Relaxed structures: PbHCl

Films of PbHCl with (11-20) faces were cut to different thicknesses. Each has the bulk's composition, and bare surfaces. Indices refer to the conventional cell of the ordered crystal (P63/mmc). The in-plane lattice was held at the bulk's, and all atoms relaxed.

The (11-20) surface of PbHCl (P63/mmc), 3.9 Å film, relaxed in PBEsol (VASP):
12
Lattice="8.5316 0 0 0 6.7995 0 0 0 14.9622" pbc="T T F"
H 6.399 1.167 6.624
H 2.133 5.632 6.624
Pb 2.133 1.141 6.735
Cl 0 3.4 6.658
Cl 4.266 3.4 6.658
Pb 6.399 5.659 6.735
Pb 6.399 2.259 8.227
Pb 2.133 4.541 8.227
Cl 0 0 8.304
Cl 4.266 0 8.304
H 2.133 2.233 8.338
H 6.399 4.567 8.338

The (11-20) surface of PbHCl (P63/mmc), 5.9 Å film, relaxed in PBEsol (VASP):
18
Lattice="8.5316 0 0 0 6.7995 0 0 0 16.9244" pbc="T T F"
Pb 2.133 1.338 6.577
Cl 0 3.4 6.581
Cl 4.266 3.4 6.581
Pb 6.399 5.462 6.577
H 6.399 0.724 6.799
H 2.133 6.076 6.799
Cl 0 0 8.462
Cl 4.266 0 8.462
H 2.133 1.945 8.462
Pb 6.399 2.018 8.462
Pb 2.133 4.781 8.462
H 6.399 4.855 8.462
H 6.399 0.724 10.125
H 2.133 6.076 10.125
Pb 2.133 1.338 10.348
Cl 0 3.4 10.343
Cl 4.266 3.4 10.343
Pb 6.399 5.462 10.348

The (11-20) surface of PbHCl (P63/mmc), 7.8 Å film, relaxed in PBEsol (VASP):
24
Lattice="8.5316 0 0 0 6.7995 0 0 0 18.8866" pbc="T T F"
Cl 0 3.4 6.573
Cl 4.266 3.4 6.573
H 6.399 0.834 6.721
Pb 2.133 1.254 6.655
Pb 6.399 5.546 6.655
H 2.133 5.966 6.721
Pb 6.399 2.195 8.241
Pb 2.133 4.604 8.241
Cl 0 0 8.44
Cl 4.266 0 8.44
H 2.133 2.045 8.456
H 6.399 4.754 8.456
H 6.399 1.355 10.431
Cl 0 3.4 10.447
Cl 4.266 3.4 10.447
H 2.133 5.445 10.431
Pb 2.133 1.204 10.645
Pb 6.399 5.595 10.645
Pb 6.399 2.146 12.231
H 2.133 2.566 12.166
H 6.399 4.234 12.166
Pb 2.133 4.653 12.231
Cl 0 0 12.314
Cl 4.266 0 12.314
